Relaxed structures from a DFT study of Al(CH3)3 adsorbed on Al-terminated RuAl(100) precovered with 6.5 CH3 per nm²

They can include metastable forms and reference structures, such as a clean host or a free molecule. Learned potentials proposed many of the starting structures, and made any amorphous part.

A slab (Al49C10H30Ru36), relaxed in rev-vdW-DF2 with the first 48 atoms held:
125
Lattice="10.7907 0 0 -4.1503 9.9606 0 0 0 27.5" pbc="T T F"
Al 0 0 6
Al 4.15 0.83 6
Al 8.3 1.66 6
Al 1.66 2.49 6
Al 5.81 3.32 6
Al -0.83 4.15 6
Al 3.32 4.98 6
Al 7.471 5.81 6
Al 0.83 6.64 6
Al 4.98 7.471 6
Al -1.66 8.3 6
Al 2.49 9.131 6
Ru 2.075 0.415 7.496
Ru 6.225 1.245 7.496
Ru -0.415 2.075 7.496
Ru 3.735 2.905 7.496
Ru 7.886 3.735 7.496
Ru 1.245 4.565 7.496
Ru 5.395 5.395 7.496
Ru -1.245 6.225 7.496
Ru 2.905 7.056 7.496
Ru 7.055 7.886 7.496
Ru 0.415 8.716 7.496
Ru 4.565 9.546 7.496
Al 0 0 8.993
Al 4.15 0.83 8.993
Al 8.3 1.66 8.993
Al 1.66 2.49 8.993
Al 5.81 3.32 8.993
Al -0.83 4.15 8.993
Al 3.32 4.98 8.993
Al 7.471 5.81 8.993
Al 0.83 6.64 8.993
Al 4.98 7.471 8.993
Al -1.66 8.3 8.993
Al 2.49 9.131 8.993
Ru 2.075 0.415 10.489
Ru 6.225 1.245 10.489
Ru -0.415 2.075 10.489
Ru 3.735 2.905 10.489
Ru 7.886 3.735 10.489
Ru 1.245 4.565 10.489
Ru 5.395 5.395 10.489
Ru -1.245 6.225 10.489
Ru 2.905 7.056 10.489
Ru 7.055 7.886 10.489
Ru 0.415 8.716 10.489
Ru 4.565 9.546 10.489
Al 4.162 0.839 11.988
Al 8.293 1.666 11.98
Al 1.647 2.507 11.994
Al 5.787 3.337 11.986
Al -0.81 4.156 11.972
Al 3.342 4.967 12.005
Al 7.466 5.796 11.989
Al 0.838 6.635 12.002
Al 4.96 7.474 11.995
Al -1.675 8.31 11.968
Al 2.492 9.11 11.971
Al -4.131 9.948 11.967
Ru 2.119 0.465 13.518
Ru 6.232 1.247 13.497
Ru -0.434 2.06 13.49
Ru 7.888 3.728 13.497
Ru -1.247 6.236 13.495
Ru 7.026 7.826 13.518
Ru 0.404 8.713 13.492
Ru 4.571 9.57 13.484
Ru 3.679 2.877 13.554
Ru 1.302 4.588 13.555
Ru 5.397 5.458 13.561
Ru 2.906 6.995 13.558
Al 5.786 3.337 14.731
Al -0.805 4.155 14.729
Al -1.689 8.319 14.743
Al 2.494 9.107 14.727
Al -4.119 9.939 14.727
Al 4.203 0.816 15.084
Al 8.284 1.669 15.073
Al 1.589 2.488 15.083
Al 3.37 4.945 15.115
Al 7.502 5.767 15.086
Al 0.804 6.657 15.085
Al 4.956 7.544 15.084
C 1.298 2.287 17.049
C 5.038 7.954 17.04
C 4.377 0.667 17.068
C 8.188 1.712 17.065
C 3.466 4.847 17.124
C 7.687 5.649 17.072
C 0.643 6.765 17.074
H 5.625 8.876 17.217
H 5.233 0.028 17.349
H 0.806 1.321 17.272
H 7.426 2.428 17.417
H 4.138 4.023 17.416
H 8.538 5.008 17.361
H -0.159 7.462 17.375
H 3.482 0.229 17.54
H 7.923 0.731 17.492
H 9.143 2.012 17.528
H 0.638 3.071 17.46
H 2.464 4.653 17.535
H 6.79 5.214 17.547
H 0.402 5.789 17.529
H 3.856 5.793 17.526
H 7.854 6.633 17.541
H 4.043 8.141 17.48
H 4.546 1.645 17.55
H 2.228 2.31 17.635
H 1.571 7.12 17.554
H 5.513 7.163 17.639
H 5.97 4.171 19.516
H 4.96 2.706 19.641
H 0.907 4.583 19.789
H 2.849 7.355 19.751
H 1.649 2.975 19.983
C 5.115 3.719 20.046
Al 3.492 4.841 19.995
H 4.61 7.217 19.982
C 1.72 4.03 20.288
C 3.639 6.788 20.271
H 5.441 3.587 21.093
H 3.506 6.998 21.347
H 1.494 4.066 21.369

A slab (Al49C10H30Ru36), relaxed in rev-vdW-DF2 with the first 48 atoms held:
125
Lattice="10.7907 0 0 -4.1503 9.9606 0 0 0 27.5" pbc="T T F"
Al 0 0 6
Al 4.15 0.83 6
Al 8.3 1.66 6
Al 1.66 2.49 6
Al 5.81 3.32 6
Al -0.83 4.15 6
Al 3.32 4.98 6
Al 7.471 5.81 6
Al 0.83 6.64 6
Al 4.98 7.471 6
Al -1.66 8.3 6
Al 2.49 9.131 6
Ru 2.075 0.415 7.496
Ru 6.225 1.245 7.496
Ru -0.415 2.075 7.496
Ru 3.735 2.905 7.496
Ru 7.886 3.735 7.496
Ru 1.245 4.565 7.496
Ru 5.395 5.395 7.496
Ru -1.245 6.225 7.496
Ru 2.905 7.056 7.496
Ru 7.055 7.886 7.496
Ru 0.415 8.716 7.496
Ru 4.565 9.546 7.496
Al 0 0 8.993
Al 4.15 0.83 8.993
Al 8.3 1.66 8.993
Al 1.66 2.49 8.993
Al 5.81 3.32 8.993
Al -0.83 4.15 8.993
Al 3.32 4.98 8.993
Al 7.471 5.81 8.993
Al 0.83 6.64 8.993
Al 4.98 7.471 8.993
Al -1.66 8.3 8.993
Al 2.49 9.131 8.993
Ru 2.075 0.415 10.489
Ru 6.225 1.245 10.489
Ru -0.415 2.075 10.489
Ru 3.735 2.905 10.489
Ru 7.886 3.735 10.489
Ru 1.245 4.565 10.489
Ru 5.395 5.395 10.489
Ru -1.245 6.225 10.489
Ru 2.905 7.056 10.489
Ru 7.055 7.886 10.489
Ru 0.415 8.716 10.489
Ru 4.565 9.546 10.489
Al 4.136 0.84 11.983
Al 8.281 1.669 11.991
Al 1.644 2.462 11.973
Al 5.837 3.304 11.967
Al -0.816 4.144 11.986
Al 3.317 4.984 11.971
Al 7.453 5.82 11.986
Al 0.808 6.658 11.974
Al 5 7.497 11.977
Al -1.64 8.285 11.995
Al 2.501 9.12 11.992
Al 6.64 9.96 12.012
Ru 2.09 0.347 13.546
Ru 6.198 1.175 13.538
Ru -0.456 2.068 13.534
Ru 3.731 2.923 13.47
Ru 7.944 3.782 13.538
Ru 1.26 4.567 13.483
Ru 5.377 5.395 13.477
Ru -1.308 6.187 13.528
Ru 2.912 7.041 13.489
Ru 0.418 8.789 13.537
Ru 4.559 9.585 13.545
Ru 7.122 7.902 13.554
Al 1.654 2.461 14.712
Al 5.829 3.312 14.688
Al 0.8 6.661 14.696
Al 5.007 7.488 14.724
Al 8.237 1.697 14.895
Al 0.007 0.006 15.084
Al 4.121 0.911 15.087
Al -0.75 4.162 15.078
Al 3.315 4.976 15.054
Al 7.391 5.806 15.084
Al -1.585 8.24 15.105
Al 2.505 9.054 15.079
H 6.867 1.798 16.958
C 0.079 0.096 17.086
H 8.466 0.901 17.085
C 4.071 1.315 17.059
H 8.432 2.752 17.069
C -0.422 4.196 17.071
C 3.281 4.946 17.055
C 7.05 5.672 17.06
C -1.306 8.005 17.078
C 2.56 8.749 17.072
C 7.905 1.819 17.317
H 4.515 2.306 17.262
H 6.599 4.695 17.311
H 0.355 4.946 17.297
H -0.719 7.089 17.269
H 3.032 1.367 17.43
H -0.027 3.232 17.437
H 2.719 4.08 17.442
H 6.329 6.44 17.395
H 1.873 7.931 17.351
H 3.567 8.445 17.414
H -3.044 9.882 17.437
H -0.217 1.086 17.467
H 4.293 4.894 17.488
H 2.805 5.851 17.47
H -0.75 8.843 17.522
H -2.246 7.896 17.637
H 6.083 9.306 17.589
H 4.593 0.58 17.69
H -1.295 4.459 17.688
H 7.949 5.79 17.681
H 2.256 9.619 17.673
Al 7.76 1.837 19.323
H 5.42 2.843 19.619
H 6.65 4.093 19.815
H 10.012 0.882 20.102
C 6.412 3.044 20.058
H 4.637 9.577 20.059
C 8.956 0.671 20.334
H 6.321 2.965 21.151
H 8.82 0.761 21.422

A slab (Al49C10H30Ru36), relaxed in rev-vdW-DF2 with the first 48 atoms held:
125
Lattice="10.7907 0 0 -4.1503 9.9606 0 0 0 27.5" pbc="T T F"
Al 0 0 6
Al 4.15 0.83 6
Al 8.3 1.66 6
Al 1.66 2.49 6
Al 5.81 3.32 6
Al -0.83 4.15 6
Al 3.32 4.98 6
Al 7.471 5.81 6
Al 0.83 6.64 6
Al 4.98 7.471 6
Al -1.66 8.3 6
Al 2.49 9.131 6
Ru 2.075 0.415 7.496
Ru 6.225 1.245 7.496
Ru -0.415 2.075 7.496
Ru 3.735 2.905 7.496
Ru 7.886 3.735 7.496
Ru 1.245 4.565 7.496
Ru 5.395 5.395 7.496
Ru -1.245 6.225 7.496
Ru 2.905 7.056 7.496
Ru 7.055 7.886 7.496
Ru 0.415 8.716 7.496
Ru 4.565 9.546 7.496
Al 0 0 8.993
Al 4.15 0.83 8.993
Al 8.3 1.66 8.993
Al 1.66 2.49 8.993
Al 5.81 3.32 8.993
Al -0.83 4.15 8.993
Al 3.32 4.98 8.993
Al 7.471 5.81 8.993
Al 0.83 6.64 8.993
Al 4.98 7.471 8.993
Al -1.66 8.3 8.993
Al 2.49 9.131 8.993
Ru 2.075 0.415 10.489
Ru 6.225 1.245 10.489
Ru -0.415 2.075 10.489
Ru 3.735 2.905 10.489
Ru 7.886 3.735 10.489
Ru 1.245 4.565 10.489
Ru 5.395 5.395 10.489
Ru -1.245 6.225 10.489
Ru 2.905 7.056 10.489
Ru 7.055 7.886 10.489
Ru 0.415 8.716 10.489
Ru 4.565 9.546 10.489
Al 5.795 3.318 11.948
Al 4.162 0.828 11.977
Al 8.271 1.637 11.964
Al 1.648 2.507 11.97
Al -0.783 4.184 11.972
Al 3.297 5.003 12.012
Al 7.487 5.829 11.976
Al 0.846 6.627 12.04
Al 4.974 7.503 12.008
Al -1.655 8.272 11.985
Al 2.481 9.106 12.01
Al 6.634 9.93 11.996
Ru -0.468 2.049 13.432
Ru 7.885 3.726 13.414
Ru 2.105 0.358 13.461
Ru 6.219 1.198 13.509
Ru 3.726 2.904 13.465
Ru 5.437 5.458 13.487
Ru -1.263 6.248 13.536
Ru 7.065 7.872 13.541
Ru 4.548 9.588 13.543
Ru 2.931 7.083 13.566
Ru 0.382 8.752 13.556
Ru 1.286 4.56 13.775
Al 1.633 2.351 14.716
Al 5.823 3.314 14.667
Al -0.911 4.122 14.72
Al 3.5 5.015 14.91
Al 0.813 6.725 14.938
Al 0.012 0.017 14.987
Al 8.245 1.685 15.044
Al 4.144 0.877 15.054
Al 7.465 5.751 15.056
Al 5.01 7.56 15.065
Al -1.706 8.291 15.084
Al 2.466 9.127 15.087
Al 1.509 4.686 16.539
C 0.319 0.706 16.844
H 4.569 5.239 16.824
H -0.084 1.724 16.905
H 0.389 7.496 16.858
C 4.044 1.333 17.009
C 8.209 1.992 17.026
C 7.372 5.278 17.012
C 5.181 7.841 17.046
H 1.397 0.755 17.06
C 3.564 4.854 17.071
C 0.676 6.465 17.119
C -1.862 8.207 17.084
C 2.288 9.121 17.084
H 3.19 2 17.2
H 6.734 4.39 17.17
H 4.955 1.878 17.319
H 8.809 2.869 17.314
H 6.236 7.819 17.342
H 4.801 8.843 17.281
H 7.183 2.193 17.377
H 8.363 4.995 17.409
H -1.859 7.168 17.428
H -2.809 8.639 17.416
H 1.24 9.172 17.397
H 3.727 3.857 17.498
H -0.246 6.038 17.538
H 2.723 8.213 17.518
H 6.94 0.014 17.552
H 8.592 1.141 17.603
H -1.07 8.735 17.634
H 10.647 0.143 17.67
H 3.932 0.492 17.704
H 6.982 6.069 17.663
H 4.645 7.138 17.696
H 3.257 5.532 17.884
H 1.385 6.635 17.944
C 0.948 3.662 18.142
H -0.138 3.5 18.221
H 1.439 2.698 18.312
H 1.233 4.335 18.972

A slab (Al49C10H30Ru36), relaxed in rev-vdW-DF2 with the first 48 atoms held:
125
Lattice="10.7907 0 0 -4.1503 9.9606 0 0 0 27.5" pbc="T T F"
Al 0 0 6
Al 4.15 0.83 6
Al 8.3 1.66 6
Al 1.66 2.49 6
Al 5.81 3.32 6
Al -0.83 4.15 6
Al 3.32 4.98 6
Al 7.471 5.81 6
Al 0.83 6.64 6
Al 4.98 7.471 6
Al -1.66 8.3 6
Al 2.49 9.131 6
Ru 2.075 0.415 7.496
Ru 6.225 1.245 7.496
Ru -0.415 2.075 7.496
Ru 3.735 2.905 7.496
Ru 7.886 3.735 7.496
Ru 1.245 4.565 7.496
Ru 5.395 5.395 7.496
Ru -1.245 6.225 7.496
Ru 2.905 7.056 7.496
Ru 7.055 7.886 7.496
Ru 0.415 8.716 7.496
Ru 4.565 9.546 7.496
Al 0 0 8.993
Al 4.15 0.83 8.993
Al 8.3 1.66 8.993
Al 1.66 2.49 8.993
Al 5.81 3.32 8.993
Al -0.83 4.15 8.993
Al 3.32 4.98 8.993
Al 7.471 5.81 8.993
Al 0.83 6.64 8.993
Al 4.98 7.471 8.993
Al -1.66 8.3 8.993
Al 2.49 9.131 8.993
Ru 2.075 0.415 10.489
Ru 6.225 1.245 10.489
Ru -0.415 2.075 10.489
Ru 3.735 2.905 10.489
Ru 7.886 3.735 10.489
Ru 1.245 4.565 10.489
Ru 5.395 5.395 10.489
Ru -1.245 6.225 10.489
Ru 2.905 7.056 10.489
Ru 7.055 7.886 10.489
Ru 0.415 8.716 10.489
Ru 4.565 9.546 10.489
Al 4.162 0.84 11.989
Al 8.292 1.665 11.98
Al 1.649 2.507 11.995
Al 5.786 3.336 11.986
Al -0.81 4.157 11.972
Al 3.341 4.965 12.005
Al 7.467 5.796 11.988
Al 0.838 6.635 12.002
Al 4.96 7.476 11.994
Al -1.674 8.31 11.967
Al 2.492 9.11 11.972
Al -4.131 9.947 11.967
Ru 2.119 0.465 13.518
Ru 6.233 1.246 13.498
Ru -0.435 2.061 13.485
Ru 7.887 3.729 13.498
Ru -1.247 6.236 13.492
Ru 7.026 7.825 13.517
Ru 0.405 8.714 13.494
Ru 4.571 9.569 13.49
Ru 3.678 2.879 13.562
Ru 1.302 4.588 13.558
Ru 5.399 5.458 13.555
Ru 2.906 6.994 13.554
Al 5.785 3.337 14.732
Al -0.807 4.155 14.727
Al -1.688 8.32 14.742
Al 2.495 9.106 14.729
Al -4.119 9.94 14.727
Al 4.202 0.817 15.086
Al 8.287 1.672 15.073
Al 1.583 2.483 15.084
Al 3.371 4.949 15.115
Al 7.504 5.767 15.085
Al 0.805 6.659 15.084
Al 4.955 7.537 15.082
C 1.237 2.25 17.041
C 5.032 7.885 17.048
C 4.38 0.691 17.072
C 8.213 1.744 17.066
C 3.493 4.9 17.124
C 7.707 5.663 17.069
C 0.644 6.768 17.073
H 0.62 1.348 17.218
H 5.737 8.709 17.27
H 5.297 0.148 17.363
H 7.248 2.146 17.42
H 4.502 4.569 17.421
H 8.625 5.118 17.351
H -0.303 7.25 17.374
H 3.533 0.161 17.54
H 8.332 0.75 17.53
H 4.44 1.686 17.547
H 9 2.389 17.489
H 0.671 3.092 17.478
H 2.749 4.196 17.526
H 3.312 5.905 17.533
H 7.769 6.659 17.541
H 1.457 7.357 17.529
H 4.056 8.196 17.461
H 2.15 2.127 17.641
H 6.868 5.133 17.551
H 0.663 5.775 17.553
H 5.367 7.018 17.634
H 5.01 2.816 19.544
H 6.007 4.291 19.635
H 0.913 4.577 19.735
H 2.788 7.392 19.788
H 1.677 2.985 19.97
Al 3.487 4.888 19.993
H 4.555 7.284 19.984
C 5.122 3.786 20.056
C 1.724 4.046 20.259
C 3.598 6.835 20.287
H 5.372 3.551 21.106
H 1.473 4.094 21.334
H 3.481 7.031 21.368

A slab (Al49C10H30Ru36), relaxed in rev-vdW-DF2 with the first 48 atoms held:
125
Lattice="10.7907 0 0 -4.1503 9.9606 0 0 0 27.5" pbc="T T F"
Al 0 0 6
Al 4.15 0.83 6
Al 8.3 1.66 6
Al 1.66 2.49 6
Al 5.81 3.32 6
Al -0.83 4.15 6
Al 3.32 4.98 6
Al 7.471 5.81 6
Al 0.83 6.64 6
Al 4.98 7.471 6
Al -1.66 8.3 6
Al 2.49 9.131 6
Ru 2.075 0.415 7.496
Ru 6.225 1.245 7.496
Ru -0.415 2.075 7.496
Ru 3.735 2.905 7.496
Ru 7.886 3.735 7.496
Ru 1.245 4.565 7.496
Ru 5.395 5.395 7.496
Ru -1.245 6.225 7.496
Ru 2.905 7.056 7.496
Ru 7.055 7.886 7.496
Ru 0.415 8.716 7.496
Ru 4.565 9.546 7.496
Al 0 0 8.993
Al 4.15 0.83 8.993
Al 8.3 1.66 8.993
Al 1.66 2.49 8.993
Al 5.81 3.32 8.993
Al -0.83 4.15 8.993
Al 3.32 4.98 8.993
Al 7.471 5.81 8.993
Al 0.83 6.64 8.993
Al 4.98 7.471 8.993
Al -1.66 8.3 8.993
Al 2.49 9.131 8.993
Ru 2.075 0.415 10.489
Ru 6.225 1.245 10.489
Ru -0.415 2.075 10.489
Ru 3.735 2.905 10.489
Ru 7.886 3.735 10.489
Ru 1.245 4.565 10.489
Ru 5.395 5.395 10.489
Ru -1.245 6.225 10.489
Ru 2.905 7.056 10.489
Ru 7.055 7.886 10.489
Ru 0.415 8.716 10.489
Ru 4.565 9.546 10.489
Al 4.194 0.846 11.967
Al 8.259 1.638 11.95
Al 1.646 2.521 11.993
Al 5.775 3.319 11.963
Al -0.786 4.204 11.973
Al 3.296 4.993 12.03
Al 7.485 5.82 11.975
Al 4.971 7.498 12.005
Al -1.651 8.264 11.973
Al 2.48 9.102 12.011
Al 6.639 9.926 11.963
Al 0.851 6.618 12.052
Ru 2.152 0.381 13.408
Ru -0.479 2.069 13.378
Ru 7.882 3.723 13.42
Ru 6.239 1.204 13.51
Ru 3.671 2.885 13.521
Ru 5.433 5.459 13.5
Ru -1.262 6.256 13.54
Ru 7.076 7.856 13.526
Ru 4.546 9.588 13.531
Ru 2.935 7.075 13.572
Ru 0.376 8.761 13.556
Ru 1.295 4.503 13.863
Al 0.054 0.044 14.734
Al 5.806 3.311 14.668
Al -0.921 4.131 14.729
Al 1.513 2.235 14.942
Al 0.812 6.723 14.928
Al 8.265 1.688 15.039
Al 3.506 5.027 14.953
Al 4.196 0.884 15.061
Al 7.469 5.742 15.061
Al 5.027 7.584 15.065
Al -1.71 8.314 15.073
Al 2.472 9.124 15.081
C 0.763 1.268 16.643
Al 1.513 4.745 16.593
H 0.176 0.313 16.711
H 0.388 7.578 16.808
H 4.596 5.335 16.85
C 4.184 1.395 17.01
C 8.356 1.988 17.024
C 7.397 5.294 17.025
C 5.309 7.961 17.02
H 0.085 1.972 17.132
C 3.58 4.992 17.117
C 0.639 6.545 17.094
C -1.858 8.35 17.082
C 2.375 9.12 17.086
H 3.44 2.183 17.19
H 6.807 4.373 17.184
H 6.382 7.924 17.243
H 4.964 8.987 17.22
H 1.612 1.049 17.305
H 5.17 1.819 17.274
H 8.93 2.897 17.27
H 7.351 2.145 17.45
H 8.398 5.071 17.437
H -2.729 8.906 17.443
H -0.306 6.136 17.481
H -1.968 7.331 17.473
H 2.793 8.19 17.492
H 1.348 9.214 17.457
H 2.941 9.946 17.53
H 8.816 1.16 17.585
H 3.73 4.038 17.641
H -0.987 8.794 17.585
H 3.982 0.597 17.737
H 6.956 6.069 17.665
H 4.808 7.32 17.759
H 3.27 5.748 17.856
H 1.317 6.715 17.945
C 1.007 3.865 18.303
H -0.068 3.66 18.421
H 1.554 2.945 18.546
H 1.271 4.616 19.068

A slab (Al48C7H21Ru36), relaxed in rev-vdW-DF2 with the first 48 atoms held:
112
Lattice="10.7907 0 0 -4.1503 9.9606 0 0 0 27.5" pbc="T T F"
Al 0 0 6
Al 4.15 0.83 6
Al 8.3 1.66 6
Al 1.66 2.49 6
Al 5.81 3.32 6
Al -0.83 4.15 6
Al 3.32 4.98 6
Al 7.471 5.81 6
Al 0.83 6.64 6
Al 4.98 7.471 6
Al -1.66 8.3 6
Al 2.49 9.131 6
Ru 2.075 0.415 7.496
Ru 6.225 1.245 7.496
Ru -0.415 2.075 7.496
Ru 3.735 2.905 7.496
Ru 7.886 3.735 7.496
Ru 1.245 4.565 7.496
Ru 5.395 5.395 7.496
Ru -1.245 6.225 7.496
Ru 2.905 7.056 7.496
Ru 7.055 7.886 7.496
Ru 0.415 8.716 7.496
Ru 4.565 9.546 7.496
Al 0 0 8.993
Al 4.15 0.83 8.993
Al 8.3 1.66 8.993
Al 1.66 2.49 8.993
Al 5.81 3.32 8.993
Al -0.83 4.15 8.993
Al 3.32 4.98 8.993
Al 7.471 5.81 8.993
Al 0.83 6.64 8.993
Al 4.98 7.471 8.993
Al -1.66 8.3 8.993
Al 2.49 9.131 8.993
Ru 2.075 0.415 10.489
Ru 6.225 1.245 10.489
Ru -0.415 2.075 10.489
Ru 3.735 2.905 10.489
Ru 7.886 3.735 10.489
Ru 1.245 4.565 10.489
Ru 5.395 5.395 10.489
Ru -1.245 6.225 10.489
Ru 2.905 7.056 10.489
Ru 7.055 7.886 10.489
Ru 0.415 8.716 10.489
Ru 4.565 9.546 10.489
Al 4.13 0.836 11.992
Al 8.284 1.67 11.969
Al 1.661 2.47 11.971
Al 5.831 3.308 11.968
Al -0.818 4.156 11.987
Al 3.314 4.986 11.981
Al 7.455 5.826 11.992
Al 0.807 6.658 11.985
Al 5 7.477 11.973
Al -1.638 8.287 12.004
Al 2.488 9.117 11.989
Al -4.142 9.955 12.002
Ru 6.192 1.184 13.524
Ru -0.427 2.071 13.493
Ru 3.741 2.928 13.484
Ru 7.93 3.79 13.522
Ru 1.25 4.568 13.498
Ru 5.378 5.381 13.492
Ru -1.304 6.194 13.549
Ru 2.906 7.049 13.498
Ru 4.564 9.557 13.497
Ru 2.079 0.352 13.557
Ru 7.116 7.907 13.554
Ru 0.419 8.783 13.557
Al 8.271 1.68 14.742
Al 1.664 2.466 14.723
Al 5.841 3.3 14.727
Al 0.801 6.66 14.727
Al 5.006 7.476 14.726
Al 10.769 0.014 15.085
Al 4.12 0.906 15.095
Al -0.777 4.134 15.084
Al 3.304 4.987 15.067
Al 7.398 5.813 15.093
Al -1.603 8.261 15.12
Al 2.523 9.087 15.087
C 10.621 0.111 17.076
C 4.171 1.325 17.055
C -0.613 3.98 17.071
C 3.206 5.023 17.061
C 7.103 5.635 17.065
C -1.443 8.128 17.107
C 2.702 8.973 17.075
H 4.686 2.289 17.228
H 6.619 4.668 17.299
H 9.825 0.809 17.388
H 0.221 3.313 17.351
H 2.55 5.839 17.411
H -0.827 7.255 17.387
H 3.559 8.339 17.365
H 7.018 0 17.537
H 0.766 0.453 17.549
H 3.16 1.437 17.484
H 9.267 3.565 17.534
H 2.798 4.086 17.472
H 4.191 5.18 17.532
H 6.433 6.423 17.453
H -0.966 9.015 17.543
H 6.231 9.092 17.522
H -0.419 4.951 17.558
H -2.417 8.002 17.6
H 1.807 8.538 17.551
H 4.698 0.57 17.654
H 8.03 5.681 17.653
